Relaxed surfaces of Pd9Rh2Pt4Te30Cs2 (P-3)

Miller indices refer to the conventional cell with roughly a = 7.0 Å, c = 32.0 Å. A slab's termination, or an adsorbate's site, needn't be the most stable one. Unless it was free, the lattice is the bulk crystal's, which may come from another functional.

A (0001) slab (2 Cs, 9 Pd, 4 Pt, 2 Rh and 30 Te atoms), relaxed in r2SCAN with the first 34 atoms held:
47
Lattice="6.9636 0 0 -3.4818 6.0306 0 0 0 46.1875" pbc="T T F"
Te 2.322 0.001 13.438
Te 5.802 2.01 13.438
Te 2.322 4.02 13.438
Pd 0 0 14.814
Pd 3.482 2.01 14.812
Pd 0 4.02 14.811
Te 1.16 2.011 16.199
Te -2.32 4.021 16.199
Te 1.16 6.03 16.199
Te 2.321 0.001 18.664
Te 5.802 2.01 18.664
Te 2.322 4.02 18.664
Pd 0 0 20.048
Pd 3.482 2.01 20.051
Pd 0 4.02 20.05
Te 1.16 2.011 21.424
Te -2.32 4.021 21.424
Te 1.16 6.03 21.424
Te -1.137 1.996 23.98
Te 2.322 4.048 23.98
Te -1.185 6.017 23.98
Rh 0 0 25.296
Pt 3.482 2.01 25.287
Pt 0 4.02 25.337
Te 4.676 0.027 26.672
Te 1.167 1.967 26.672
Te 4.602 4.037 26.672
Te 0 4.02 29.428
Cs 0 0 30.584
Te 3.482 2.01 31.975
Te 0 4.02 32.126
Pd 3.482 0 33.713
Pd -1.741 3.015 33.713
Pd 1.741 3.015 33.713
Te 2.3 0.001 8.081
Te 5.813 1.991 8.081
Te 2.333 4.038 8.081
Rh 0 0 9.457
Pt 3.482 2.01 9.456
Pt 0 4.02 9.454
Te 1.145 1.986 10.782
Te -2.334 4.046 10.782
Te 1.189 6.03 10.782
Te 3.482 2.01 35.322
Te 0 4.02 35.444
Cs 0 0 36.662
Te 3.482 2.01 38.007

A (0001) slab (2 Cs, 9 Pd, 4 Pt, 2 Rh and 30 Te atoms), relaxed in r2SCAN with the first 27 atoms held:
47
Lattice="6.9636 0 0 -3.4818 6.0306 0 0 0 46.1875" pbc="T T F"
Te 2.3 0.001 6.831
Te 5.813 1.991 6.831
Te 2.333 4.038 6.831
Rh 0 0 8.207
Pt 3.482 2.01 8.206
Pt 0 4.02 8.204
Te 1.145 1.986 9.532
Te -2.334 4.046 9.532
Te 1.189 6.03 9.532
Te 2.322 0.001 12.188
Te 5.802 2.01 12.188
Te 2.322 4.02 12.188
Pd 0 0 13.564
Pd 3.482 2.01 13.562
Pd 0 4.02 13.561
Te 1.16 2.011 14.949
Te -2.32 4.021 14.949
Te 1.16 6.03 14.949
Te 2.321 0.001 17.414
Te 5.802 2.01 17.414
Te 2.322 4.02 17.414
Pd 0 0 18.798
Pd 3.482 2.01 18.801
Pd 0 4.02 18.8
Te 1.16 2.011 20.174
Te -2.32 4.021 20.174
Te 1.16 6.03 20.174
Te -1.142 1.99 22.826
Te 2.329 4.047 22.826
Te -1.188 6.024 22.826
Pt 3.482 2.01 24.148
Rh 0 0 24.152
Pt 0 4.02 24.17
Te 4.668 0.01 25.529
Te 1.157 1.983 25.529
Te 4.62 4.038 25.529
Te 0 4.02 28.585
Cs 0 0 29.632
Te 3.482 2.01 31.162
Te 0 4.02 31.296
Pd 3.482 0.001 32.901
Pd 1.742 3.014 32.901
Pd 5.221 3.015 32.901
Te 3.482 2.01 34.507
Te 0 4.02 34.628
Cs 0 0 35.821
Te 3.482 2.01 37.189

A (0001) slab with OH added as an adsorbate (2 Cs, 1 H, 1 O, 9 Pd, 4 Pt, 2 Rh and 30 Te atoms), relaxed in r2SCAN with the first 27 atoms held:
49
Lattice="6.9636 0 0 -3.4818 6.0306 0 0 0 46.1875" pbc="T T F"
Te 2.3 0.001 6.831
Te 5.813 1.991 6.831
Te 2.333 4.038 6.831
Rh 0 0 8.207
Pt 3.482 2.01 8.206
Pt 0 4.02 8.204
Te 1.145 1.986 9.532
Te -2.334 4.046 9.532
Te 1.189 6.03 9.532
Te 2.322 0.001 12.188
Te 5.802 2.01 12.188
Te 2.322 4.02 12.188
Pd 0 0 13.564
Pd 3.482 2.01 13.562
Pd 0 4.02 13.561
Te 1.16 2.011 14.949
Te -2.32 4.021 14.949
Te 1.16 6.03 14.949
Te 2.321 0.001 17.414
Te 5.802 2.01 17.414
Te 2.322 4.02 17.414
Pd 0 0 18.798
Pd 3.482 2.01 18.801
Pd 0 4.02 18.8
Te 1.16 2.011 20.174
Te -2.32 4.021 20.174
Te 1.16 6.03 20.174
Te 5.785 1.976 22.823
Te 2.309 4.052 22.827
Te -1.217 6.026 22.831
Pt 3.451 2.024 24.178
Pt -0.036 4.007 24.178
Rh 3.477 6.028 24.186
Te 4.644 0.004 25.497
Te 1.128 1.993 25.548
Te 4.61 4.035 25.56
Te 4.417 0.011 28.359
Cs 0.9 2.043 29.617
Te 4.202 4.131 31.271
Te 4.279 0.056 31.368
Pd 4.136 2.102 32.975
Pd -1.108 5.298 32.955
Pd 2.522 5.11 33.058
Te 4.193 0.112 34.696
Te 4.259 4.061 34.714
Cs 0.667 2.038 35.152
H 0.821 4.897 37.244
O 1.165 4.014 37.442
Te 3.169 4.155 37.413

A (0001) slab with OH added as an adsorbate (2 Cs, 1 H, 1 O, 9 Pd, 4 Pt, 2 Rh and 30 Te atoms), relaxed in r2SCAN with the first 20 atoms held:
49
Lattice="6.9636 0 0 -3.4818 6.0306 0 0 0 46.1875" pbc="T T F"
Te 3.482 2.01 6.931
Cs 0 0 8.276
Te 0 4.02 9.494
Te 3.482 2.01 9.615
Pd 3.482 0 11.225
Pd -1.741 3.015 11.225
Pd 1.741 3.015 11.225
Te 0 4.02 12.812
Te 3.482 2.01 12.963
Cs 0 0 14.353
Te 0 4.02 15.509
Te 4.676 0.027 18.265
Te 1.167 1.967 18.265
Te 4.602 4.037 18.265
Rh 0 0 19.642
Pt 0 4.02 19.6
Pt 3.482 2.01 19.65
Te -1.137 1.996 20.958
Te 2.322 4.048 20.958
Te -1.185 6.017 20.958
Te 4.629 0.009 23.596
Te 1.149 2.019 23.598
Te 4.632 4.032 23.597
Pd 6.948 0.01 24.973
Pd 3.471 2.022 24.972
Pd -0.011 4.029 24.972
Te 2.308 0.01 26.378
Te 5.79 2.02 26.366
Te 2.309 4.03 26.367
Te 4.624 0.012 28.901
Te 1.153 2.02 28.903
Te -2.327 4.038 28.903
Pd 6.945 0.014 30.295
Pd 3.471 2.028 30.3
Pd -0.011 4.03 30.302
Te 2.299 0.014 31.703
Te 5.79 2.02 31.663
Te 2.31 4.037 31.663
Te 4.699 0.005 34.341
Te 1.171 1.986 34.334
Te -2.31 4.056 34.334
Rh 6.954 0.005 35.729
Pt 3.518 2.045 35.718
Pt 0.036 3.997 35.719
Te 2.297 0.005 36.907
Te -1.134 2.001 37.094
Te 2.349 4.04 37.094
O 2.347 0.004 38.907
H 1.438 0.012 39.235

A (0001) slab with OH added as an adsorbate (2 Cs, 1 H, 1 O, 9 Pd, 4 Pt, 2 Rh and 30 Te atoms), relaxed in r2SCAN with the first 20 atoms held:
49
Lattice="6.9636 0 0 -3.4818 6.0306 0 0 0 46.1875" pbc="T T F"
Te 3.482 2.01 6.931
Cs 0 0 8.276
Te 0 4.02 9.494
Te 3.482 2.01 9.615
Pd 3.482 0 11.225
Pd -1.741 3.015 11.225
Pd 1.741 3.015 11.225
Te 0 4.02 12.812
Te 3.482 2.01 12.963
Cs 0 0 14.353
Te 0 4.02 15.509
Te 4.676 0.027 18.265
Te 1.167 1.967 18.265
Te 4.602 4.037 18.265
Rh 0 0 19.642
Pt 0 4.02 19.6
Pt 3.482 2.01 19.65
Te -1.137 1.996 20.958
Te 2.322 4.048 20.958
Te -1.185 6.017 20.958
Te 1.161 1.996 23.61
Te 4.633 4 23.61
Te 1.158 6.007 23.602
Pd 3.48 1.988 24.981
Pd -0.009 4.004 24.98
Pd 3.477 6.018 24.98
Te 5.792 1.989 26.363
Te 2.308 4.016 26.392
Te -1.161 6.018 26.364
Te 1.182 1.953 28.938
Te 4.633 3.944 28.936
Te 1.182 5.936 28.882
Pd 3.496 1.927 30.304
Pd -0.002 3.966 30.309
Pd 3.479 5.977 30.307
Te 5.794 1.959 31.674
Te -1.159 5.987 31.671
Te 2.291 4.019 31.757
Te 1.301 5.786 34.166
Te 1.227 1.848 34.362
Te 4.658 3.874 34.362
Pt 3.567 1.812 35.62
Pt 0.053 3.909 35.649
Rh 3.501 5.905 35.653
Te 5.85 1.885 37
Te -1.152 5.922 36.997
Te 2.288 4.095 37.145
O 1.663 5.392 38.596
H 1.093 4.912 39.212

A (0001) slab (2 Cs, 9 Pd, 4 Pt, 2 Rh and 30 Te atoms), relaxed in r2SCAN with the first 20 atoms held:
47
Lattice="6.9636 0 0 -3.4818 6.0306 0 0 0 46.1875" pbc="T T F"
Te 3.482 2.01 6.931
Cs 0 0 8.276
Te 0 4.02 9.494
Te 3.482 2.01 9.615
Pd 3.482 0 11.225
Pd -1.741 3.015 11.225
Pd 1.741 3.015 11.225
Te 0 4.02 12.812
Te 3.482 2.01 12.963
Cs 0 0 14.353
Te 0 4.02 15.509
Te 4.676 0.027 18.265
Te 1.167 1.967 18.265
Te 4.602 4.037 18.265
Rh 0 0 19.642
Pt 0 4.02 19.6
Pt 3.482 2.01 19.65
Te -1.137 1.996 20.958
Te 2.322 4.048 20.958
Te -1.185 6.017 20.958
Te 1.108 1.973 23.633
Te 4.591 3.983 23.633
Te 1.108 5.992 23.631
Pd 3.432 1.972 25.011
Pd -0.05 3.983 25.011
Pd 3.432 5.993 25.011
Te 5.756 1.973 26.405
Te 2.275 3.984 26.404
Te -1.207 5.994 26.405
Te 1.068 1.962 28.97
Te 4.551 3.972 28.97
Te 1.068 5.981 28.969
Pd 3.393 1.96 30.364
Pd -0.089 3.971 30.366
Pd 3.393 5.981 30.363
Te 5.717 1.96 31.741
Te 2.236 3.971 31.74
Te -1.248 5.981 31.742
Te 1.025 1.936 34.389
Te 4.508 3.994 34.389
Te 1.067 5.979 34.39
Pt 3.362 1.959 35.72
Pt -0.119 3.969 35.722
Rh 3.363 5.98 35.718
Te 5.694 1.94 37.094
Te 2.214 3.987 37.093
Te -1.302 5.98 37.093

A (0001) slab with O2H added as an adsorbate (2 Cs, 1 H, 2 O, 9 Pd, 4 Pt, 2 Rh and 30 Te atoms), relaxed in r2SCAN with the first 27 atoms held:
50
Lattice="6.9636 0 0 -3.4818 6.0306 0 0 0 46.1875" pbc="T T F"
Te 2.3 0.001 6.831
Te 5.813 1.991 6.831
Te 2.333 4.038 6.831
Rh 0 0 8.207
Pt 3.482 2.01 8.206
Pt 0 4.02 8.204
Te 1.145 1.986 9.532
Te -2.334 4.046 9.532
Te 1.189 6.03 9.532
Te 2.322 0.001 12.188
Te 5.802 2.01 12.188
Te 2.322 4.02 12.188
Pd 0 0 13.564
Pd 3.482 2.01 13.562
Pd 0 4.02 13.561
Te 1.16 2.011 14.949
Te -2.32 4.021 14.949
Te 1.16 6.03 14.949
Te 2.321 0.001 17.414
Te 5.802 2.01 17.414
Te 2.322 4.02 17.414
Pd 0 0 18.798
Pd 3.482 2.01 18.801
Pd 0 4.02 18.8
Te 1.16 2.011 20.174
Te -2.32 4.021 20.174
Te 1.16 6.03 20.174
Te 5.795 1.983 22.82
Te 2.318 4.054 22.823
Te -1.205 6.029 22.827
Rh 0.002 0 24.176
Pt 3.461 2.026 24.172
Pt -0.026 4.01 24.176
Te 4.658 0.006 25.493
Te 1.137 1.993 25.547
Te 4.616 4.04 25.554
Te 4.558 0.13 28.375
Cs 1.131 2.177 29.696
Te -2.365 4.235 31.308
Te 4.591 0.228 31.354
Pd 4.443 2.22 33.02
Pd 2.85 5.245 33.006
Pd -0.699 5.397 33.006
Te -2.396 4.267 34.664
Te 4.618 0.2 34.761
Cs 0.94 2.297 35.394
Te 3.345 4.932 37.229
O -1.56 2.879 37.675
O -1.847 4.267 38.014
H 5.066 2.417 38.454

A (0001) slab with O2H added as an adsorbate (2 Cs, 1 H, 2 O, 9 Pd, 4 Pt, 2 Rh and 30 Te atoms), relaxed in r2SCAN with the first 27 atoms held:
50
Lattice="6.9636 0 0 -3.4818 6.0306 0 0 0 46.1875" pbc="T T F"
Te 2.3 0.001 6.831
Te 5.813 1.991 6.831
Te 2.333 4.038 6.831
Rh 0 0 8.207
Pt 3.482 2.01 8.206
Pt 0 4.02 8.204
Te 1.145 1.986 9.532
Te -2.334 4.046 9.532
Te 1.189 6.03 9.532
Te 2.322 0.001 12.188
Te 5.802 2.01 12.188
Te 2.322 4.02 12.188
Pd 0 0 13.564
Pd 3.482 2.01 13.562
Pd 0 4.02 13.561
Te 1.16 2.011 14.949
Te -2.32 4.021 14.949
Te 1.16 6.03 14.949
Te 2.321 0.001 17.414
Te 5.802 2.01 17.414
Te 2.322 4.02 17.414
Pd 0 0 18.798
Pd 3.482 2.01 18.801
Pd 0 4.02 18.8
Te 1.16 2.011 20.174
Te -2.32 4.021 20.174
Te 1.16 6.03 20.174
Te 5.81 1.978 22.822
Te 2.333 4.038 22.822
Te -1.209 6.018 22.821
Rh 6.942 0.014 24.185
Pt 3.462 1.991 24.169
Pt 0.004 4.01 24.169
Te 4.617 4.032 25.489
Te 1.162 6.025 25.547
Te 1.143 1.992 25.554
Te 4.779 3.702 28.348
Cs 1.296 5.587 29.638
Te 1.501 1.553 31.254
Te 4.907 3.531 31.342
Pd -0.163 2.716 32.93
Pd 3.178 2.552 33.03
Pd -1.907 5.561 32.965
Te 1.444 1.506 34.684
Te -1.975 3.553 34.671
Cs 1.574 5.501 35.266
H -1.748 3.05 37.194
Te 2.426 1.502 37.416
O 4.443 1.365 37.605
O 5.089 2.58 38.044

A (0001) slab with O2H added as an adsorbate (2 Cs, 1 H, 2 O, 9 Pd, 4 Pt, 2 Rh and 30 Te atoms), relaxed in r2SCAN with the first 20 atoms held:
50
Lattice="6.9636 0 0 -3.4818 6.0306 0 0 0 46.1875" pbc="T T F"
Te 3.482 2.01 6.931
Cs 0 0 8.276
Te 0 4.02 9.494
Te 3.482 2.01 9.615
Pd 3.482 0 11.225
Pd -1.741 3.015 11.225
Pd 1.741 3.015 11.225
Te 0 4.02 12.812
Te 3.482 2.01 12.963
Cs 0 0 14.353
Te 0 4.02 15.509
Te 4.676 0.027 18.265
Te 1.167 1.967 18.265
Te 4.602 4.037 18.265
Rh 0 0 19.642
Pt 0 4.02 19.6
Pt 3.482 2.01 19.65
Te -1.137 1.996 20.958
Te 2.322 4.048 20.958
Te -1.185 6.017 20.958
Te 1.128 2.016 23.628
Te 4.6 4.02 23.629
Te 1.123 6.027 23.621
Pd 6.925 0.007 25.001
Pd 3.446 2.009 25.003
Pd -0.041 4.024 25.002
Te 2.288 0.008 26.388
Te 5.761 2.01 26.383
Te 2.276 4.037 26.413
Te 1.117 5.985 28.918
Te 1.119 1.996 28.967
Te 4.57 3.992 28.968
Pd 3.433 1.978 30.34
Pd -0.064 4.014 30.342
Pd 3.417 6.024 30.342
Te 2.263 0.002 31.709
Te 5.734 2.004 31.704
Te 2.227 4.057 31.787
Te 1.223 5.829 34.218
Te 1.159 1.896 34.379
Te 4.607 3.927 34.402
Pt 3.488 1.862 35.647
Pt -0.007 3.95 35.704
Rh 3.441 5.947 35.679
Te 5.775 1.914 37.029
Te -1.224 5.977 37.036
Te 2.248 4.109 37.161
O 1.271 5.288 38.6
H 5.932 0.416 39.51
O 2.182 5.53 39.686
